Relaxed structures from a DFT study of the gas-phase oxidative addition Ir(MeCp) + H2 → IrH2(MeCp)

They can include metastable forms and fragments. Learned potentials proposed many of the starting structures.

A free molecule (6 C, 9 H and 1 Ir atoms, singlet), relaxed in ωB97X-D3(BJ):
16
pbc="F F F"
Ir 1.057 0.983 -0.238
C -1.69 0.283 1.159
H -2.438 -0.518 1.282
H -2.186 1.161 0.721
H -1.308 0.561 2.151
C -0.572 -0.18 0.277
C -0.568 -0.161 -1.183
H -1.332 0.294 -1.812
C 0.636 -0.745 -1.61
H 0.983 -0.821 -2.64
C 1.354 -1.234 -0.443
H 2.323 -1.731 -0.463
C 0.592 -0.952 0.703
H 0.849 -1.193 1.734
H 1.667 1.774 1.025
H 0.634 2.478 -0.664
